Relaxed point defects in CuAlO2 (R-3m)

Each is one defect in a periodic cell, named by the atoms that it adds and removes. Nearby atoms may have rearranged, and its site needn't be the most stable one. Unless it was free, the lattice is the bulk crystal's, which may come from another functional.

One interstitial As atom (Al20AsCu20O40, charge -1), loosely relaxed in r2SCAN:
81
Lattice="0 9.8551 0 7.1123 4.1063 -5.6476 -7.1123 4.1063 -5.6476" pbc="T T T"
O -1.432 15.634 -9.463
O -0.025 8.259 -9.442
O -1.46 10.725 -9.428
O 1.379 10.702 -9.37
O -0.015 13.154 -9.423
O 1.399 15.639 -9.426
Al -2.9 14.829 -8.563
Al -1.459 7.449 -8.518
Al 1.388 7.428 -8.475
Al -2.886 9.902 -8.475
Al -0.042 9.89 -8.471
Al -1.455 12.343 -8.474
Al -0.023 14.82 -8.494
Al 2.802 14.82 -8.454
Al 2.79 9.888 -8.4
Al 1.383 12.352 -8.446
O -2.904 6.647 -7.703
O -1.434 13.971 -7.583
O -0.032 6.62 -7.54
O 2.805 6.598 -7.497
O -4.311 9.092 -7.548
O -1.457 9.078 -7.54
O 1.375 9.054 -7.481
O 4.225 9.058 -7.456
O -2.882 11.537 -7.504
O -0.043 11.516 -7.494
O 2.775 11.558 -7.453
O -4.296 14.01 -7.543
O 1.367 14.013 -7.491
O 4.232 14.02 -7.487
Cu -1.891 5.134 -6.07
Cu 4.242 4.217 -5.657
Cu -7.092 4.179 -5.646
Cu 1.334 4.185 -5.641
Cu -4.251 4.269 -5.636
Cu -5.584 6.613 -5.63
Cu 2.779 6.614 -5.64
Cu 5.706 6.598 -5.632
Cu -0.04 6.674 -5.634
Cu -1.53 8.935 -5.632
Cu 1.374 8.982 -5.627
Cu 4.232 9.025 -5.627
Cu -7.078 9.05 -5.623
Cu -4.271 9.054 -5.635
Cu 0.053 11.143 -5.649
Cu -5.68 11.538 -5.638
Cu -2.941 11.455 -5.638
Cu 2.757 11.528 -5.641
Cu 5.718 11.541 -5.641
As -3.047 6.872 -5.543
Cu -1.078 13.078 -5.363
O 1.358 4.16 -3.788
O 4.226 4.2 -3.836
O 2.803 6.634 -3.785
O 1.379 9.068 -3.773
O 4.225 9.057 -3.791
O -2.883 11.533 -3.767
O -0.048 11.511 -3.781
O 2.763 11.527 -3.827
O -4.303 4.146 -3.737
O -1.452 4.125 -3.676
O -0.035 6.618 -3.739
O -4.311 9.088 -3.718
O -1.459 9.076 -3.724
O -2.904 6.642 -3.593
Al 2.792 3.346 -2.886
Al -2.886 3.324 -2.787
Al -1.45 5.783 -2.775
Al 1.389 5.806 -2.812
Al -0.033 8.256 -2.799
Al 2.807 8.259 -2.807
Al -1.454 10.708 -2.809
Al 1.386 10.717 -2.809
Al -0.033 3.326 -2.75
Al -2.884 8.274 -2.734
O 1.384 2.505 -1.892
O -1.456 2.471 -1.836
O -0.011 4.98 -1.824
O -1.431 7.442 -1.816
O 1.401 7.444 -1.847
O -0.02 9.899 -1.849

One interstitial As atom (Al20AsCu20O40, charge +1, atomic moments summing to 1.7 μB), loosely relaxed in r2SCAN:
81
Lattice="0 9.8551 0 7.1123 4.1063 -5.6476 -7.1123 4.1063 -5.6476" pbc="T T T"
O -1.398 10.671 -9.391
O 1.446 10.692 -9.376
O 0.019 13.143 -9.411
O -1.401 15.591 -9.381
O 1.427 15.63 -9.385
O 0.062 8.244 -9.278
Al -1.409 12.325 -8.457
Al 2.845 14.795 -8.47
Al -1.421 7.393 -8.429
Al 1.461 7.391 -8.362
Al -2.831 9.868 -8.43
Al 0.018 9.89 -8.37
Al 2.869 9.863 -8.432
Al 1.438 12.331 -8.441
Al -2.824 14.787 -8.439
Al 0.012 14.788 -8.43
O -2.835 6.576 -7.479
O 0.009 6.57 -7.458
O 2.877 6.567 -7.46
O -1.417 9.045 -7.468
O 4.3 9.039 -7.473
O -4.266 9.052 -7.473
O 1.468 9.061 -7.451
O -2.832 11.511 -7.485
O 0.016 11.525 -7.483
O 2.879 11.52 -7.492
O -4.244 13.979 -7.513
O -1.408 13.955 -7.476
O 1.437 13.971 -7.484
O 4.269 13.972 -7.504
Cu 5.724 13.17 -6.225
Cu -4.242 4.095 -5.618
Cu -1.433 4.104 -5.619
Cu 1.36 4.122 -5.622
Cu 3.858 4.354 -5.57
Cu 5.77 6.448 -5.623
Cu -5.673 6.583 -5.621
Cu -2.835 6.561 -5.626
Cu -0.01 6.55 -5.616
Cu 2.827 6.633 -5.605
Cu -7.057 8.979 -5.621
Cu -4.281 9.032 -5.625
Cu -1.445 9.025 -5.632
Cu 4.272 8.974 -5.62
Cu 1.486 9.054 -5.629
Cu 5.709 11.028 -5.571
Cu -2.853 11.528 -5.635
Cu 2.903 11.541 -5.637
Cu -5.758 11.626 -5.619
Cu 0.012 11.556 -5.648
As -6.724 4.325 -5.492
O -1.41 4.113 -3.759
O 1.435 4.13 -3.764
O -2.834 6.56 -3.769
O 0.011 6.564 -3.768
O 2.858 6.581 -3.752
O -4.271 9.046 -3.773
O -1.438 9.025 -3.789
O 1.48 9.033 -3.806
O 4.292 9.031 -3.767
O -2.849 11.514 -3.778
O 0.027 11.546 -3.818
O 2.884 11.52 -3.783
O -4.24 4.109 -3.721
O 4.266 4.13 -3.732
Al -2.857 8.205 -2.86
Al 0.043 8.214 -2.892
Al -1.402 10.714 -2.9
Al 1.462 10.7 -2.883
Al -2.819 3.292 -2.787
Al 0.023 3.296 -2.807
Al 2.86 3.302 -2.792
Al -1.405 5.742 -2.811
Al 1.439 5.762 -2.787
Al 2.866 8.223 -2.795
O 0.03 9.875 -2.018
O -1.396 2.451 -1.861
O 1.447 2.475 -1.866
O -1.411 7.39 -1.85
O 1.421 7.417 -1.853
O 0.016 4.931 -1.833

One interstitial As atom (Al20AsCu20O40, charge +3), loosely relaxed in r2SCAN:
81
Lattice="0 9.8551 0 7.1123 4.1063 -5.6476 -7.1123 4.1063 -5.6476" pbc="T T T"
Cu 0.014 8.206 -11.275
O -1.45 15.538 -9.45
O -0.023 8.188 -9.432
O -1.447 10.63 -9.411
O 1.41 10.649 -9.444
O -0.021 13.111 -9.443
O 1.393 15.58 -9.429
Al -1.45 7.312 -8.598
Al 1.397 7.366 -8.466
Al -2.905 9.841 -8.532
Al 0.002 9.84 -8.493
Al 2.817 9.828 -8.457
Al -1.447 12.287 -8.465
Al 1.399 12.295 -8.498
Al -2.873 14.73 -8.484
Al -0.026 14.74 -8.471
Al 2.812 14.771 -8.469
O -1.496 8.936 -7.569
O -2.876 6.524 -7.533
O -0.04 6.547 -7.515
O 2.817 6.555 -7.503
O -4.287 9.011 -7.51
O 1.381 9.011 -7.494
O 4.235 9.011 -7.498
O -2.864 11.447 -7.489
O -0.014 11.481 -7.524
O 2.803 11.472 -7.498
O -4.286 13.931 -7.491
O -1.448 13.93 -7.499
O 1.399 13.945 -7.505
O 4.198 13.943 -7.461
As -1.822 8.426 -5.853
Cu -2.992 6.34 -5.657
Cu -5.728 6.541 -5.65
Cu -0.041 6.596 -5.655
Cu 2.832 6.576 -5.651
Cu -4.277 9.034 -5.652
Cu 0.26 11.978 -5.728
Cu 1.464 4.223 -5.65
Cu 5.675 6.581 -5.618
Cu 1.483 9.004 -5.638
Cu 4.247 8.997 -5.641
Cu 7.099 9.011 -5.65
Cu 5.661 11.43 -5.647
Cu -5.716 11.462 -5.633
Cu -2.851 11.473 -5.628
Cu 2.847 11.465 -5.642
Cu -4.315 13.927 -5.636
Cu -1.468 13.943 -5.643
Cu 4.198 13.936 -5.631
Cu -0.671 10.09 -5.048
O -4.298 4.083 -3.783
O -1.449 4.088 -3.786
O 1.396 4.105 -3.793
O 4.221 4.067 -3.8
O -2.882 6.543 -3.781
O -0.038 6.572 -3.79
O 2.8 6.558 -3.794
O -4.278 9.015 -3.789
O 1.379 9.017 -3.772
O 4.236 8.984 -3.779
O -2.846 11.466 -3.76
O -0.001 11.498 -3.79
O 2.816 11.459 -3.789
O -1.446 9.024 -3.64
Al -2.874 3.276 -2.818
Al -0.026 3.286 -2.809
Al 2.807 3.252 -2.84
Al -1.457 5.727 -2.815
Al 1.386 5.737 -2.822
Al 2.823 8.186 -2.805
Al 1.417 10.664 -2.793
Al -2.896 8.181 -2.749
Al -0.015 8.182 -2.744
Al -1.483 10.681 -2.639
O 1.4 2.458 -1.859
O -0.02 4.921 -1.861
O -1.443 2.475 -1.827
O -1.459 7.354 -1.839
O 1.405 7.365 -1.841
O -0.005 9.861 -1.823

One interstitial As atom (Al20AsCu20O40, atomic moments summing to 0.8 μB), loosely relaxed in r2SCAN:
81
Lattice="0 9.8551 0 7.1123 4.1063 -5.6476 -7.1123 4.1063 -5.6476" pbc="T T T"
O -1.397 10.671 -9.385
O 1.45 10.695 -9.367
O 0.023 13.139 -9.408
O -1.4 15.58 -9.367
O 1.43 15.628 -9.377
O 0.06 8.243 -9.258
Al -1.404 12.322 -8.456
Al 2.849 14.794 -8.471
Al -1.418 7.394 -8.439
Al 1.461 7.396 -8.369
Al -2.829 9.869 -8.426
Al 0.025 9.885 -8.377
Al 2.868 9.862 -8.438
Al 1.442 12.325 -8.445
Al -2.818 14.787 -8.436
Al 0.014 14.787 -8.428
O -2.83 6.578 -7.482
O 0.014 6.566 -7.454
O 2.877 6.568 -7.461
O -1.417 9.049 -7.464
O 4.302 9.041 -7.474
O -4.268 9.062 -7.473
O -2.83 11.512 -7.484
O 0.018 11.521 -7.482
O 2.884 11.52 -7.492
O -1.403 13.948 -7.475
O -4.233 13.983 -7.525
O 1.438 13.966 -7.486
O 4.264 13.97 -7.514
O 1.475 9.064 -7.444
Cu 5.649 13.115 -6.185
Cu -4.286 4.111 -5.62
Cu -1.444 4.102 -5.618
Cu 1.356 4.131 -5.624
Cu 3.834 4.388 -5.567
Cu 5.784 6.422 -5.623
Cu -5.684 6.545 -5.624
Cu -2.855 6.55 -5.629
Cu -0.013 6.551 -5.613
Cu 2.831 6.647 -5.605
Cu -7.041 8.954 -5.622
Cu -4.294 9.021 -5.624
Cu -1.448 9.026 -5.63
Cu 4.281 8.969 -5.62
Cu 1.498 9.052 -5.628
Cu 5.739 10.977 -5.568
Cu -2.866 11.536 -5.632
Cu -5.775 11.649 -5.617
Cu 0.011 11.568 -5.65
Cu 2.933 11.552 -5.64
As -6.805 4.284 -5.519
O -1.406 4.119 -3.757
O 1.435 4.143 -3.766
O -2.834 6.56 -3.771
O 0.014 6.573 -3.765
O 2.862 6.587 -3.75
O -4.27 9.045 -3.772
O -1.435 9.027 -3.79
O 1.491 9.03 -3.812
O 4.299 9.026 -3.766
O -2.843 11.514 -3.774
O 2.892 11.526 -3.787
O 0.028 11.561 -3.826
O -4.234 4.109 -3.713
O 4.258 4.136 -3.719
Al -2.853 8.208 -2.861
Al 0.045 8.228 -2.879
Al -1.392 10.711 -2.887
Al 1.472 10.708 -2.885
Al -2.818 3.294 -2.791
Al 0.027 3.302 -2.809
Al 2.862 3.309 -2.789
Al -1.405 5.747 -2.812
Al 1.441 5.771 -2.786
Al 2.87 8.229 -2.793
O 0.059 9.897 -2.046
O -1.394 2.457 -1.867
O 1.454 2.487 -1.881
O -1.416 7.386 -1.866
O 1.425 7.423 -1.858
O 0.019 4.937 -1.837

One interstitial As atom (Al20AsCu20O40, charge +2, atomic moments summing to 0.9 μB), loosely relaxed in r2SCAN:
81
Lattice="0 9.8551 0 7.1123 4.1063 -5.6476 -7.1123 4.1063 -5.6476" pbc="T T T"
O -1.395 10.666 -9.407
O 1.441 10.693 -9.382
O 0.015 13.149 -9.414
O -1.408 15.595 -9.388
O 1.425 15.641 -9.402
O 0.07 8.254 -9.301
Al -1.41 12.331 -8.456
Al 2.845 14.795 -8.47
Al -1.431 7.388 -8.427
Al -2.834 9.863 -8.434
Al 0.019 9.898 -8.355
Al 2.869 9.865 -8.43
Al 1.435 12.339 -8.439
Al -2.828 14.787 -8.435
Al 0.006 14.792 -8.434
Al 1.464 7.389 -8.347
O -2.839 6.574 -7.474
O 0.008 6.579 -7.468
O 2.879 6.563 -7.46
O -4.266 9.046 -7.47
O -1.412 9.041 -7.479
O 4.294 9.034 -7.472
O 1.465 9.06 -7.453
O -2.827 11.504 -7.488
O 0.012 11.531 -7.484
O 2.869 11.519 -7.492
O -4.251 13.97 -7.494
O -1.412 13.961 -7.474
O 1.435 13.982 -7.488
O 4.274 13.964 -7.497
Cu 5.818 13.217 -6.263
Cu -4.214 4.085 -5.612
Cu -1.43 4.105 -5.616
Cu 1.364 4.125 -5.624
Cu 3.88 4.286 -5.577
Cu 5.739 6.479 -5.623
Cu -5.666 6.626 -5.617
Cu -2.824 6.567 -5.621
Cu -0.008 6.554 -5.62
Cu 2.831 6.605 -5.603
Cu -7.075 9.004 -5.62
Cu -4.272 9.026 -5.626
Cu -1.441 9.023 -5.639
Cu 4.263 8.981 -5.618
Cu 1.483 9.05 -5.627
Cu 5.653 11.079 -5.578
Cu -2.842 11.52 -5.637
Cu 2.878 11.524 -5.635
Cu -5.736 11.588 -5.621
Cu 0.014 11.554 -5.647
As -6.683 4.363 -5.452
O -1.413 4.105 -3.756
O 1.434 4.124 -3.763
O -2.834 6.557 -3.766
O 0.011 6.56 -3.767
O 2.854 6.577 -3.751
O -4.271 9.047 -3.776
O -1.441 9.021 -3.794
O 1.479 9.03 -3.803
O 4.287 9.032 -3.765
O -2.849 11.513 -3.779
O 0.026 11.543 -3.815
O 2.878 11.514 -3.777
O -4.247 4.105 -3.729
O 4.265 4.125 -3.739
Al -2.86 8.203 -2.856
Al 0.041 8.209 -2.906
Al -1.404 10.71 -2.915
Al 1.459 10.696 -2.883
Al -2.819 3.289 -2.785
Al 0.022 3.295 -2.806
Al 2.856 3.297 -2.792
Al -1.407 5.739 -2.81
Al 1.436 5.755 -2.788
Al 2.866 8.218 -2.796
O 0.026 9.871 -2.015
O 1.44 2.469 -1.852
O -1.394 2.443 -1.847
O 0.013 4.931 -1.829
O -1.415 7.394 -1.844
O 1.419 7.419 -1.84
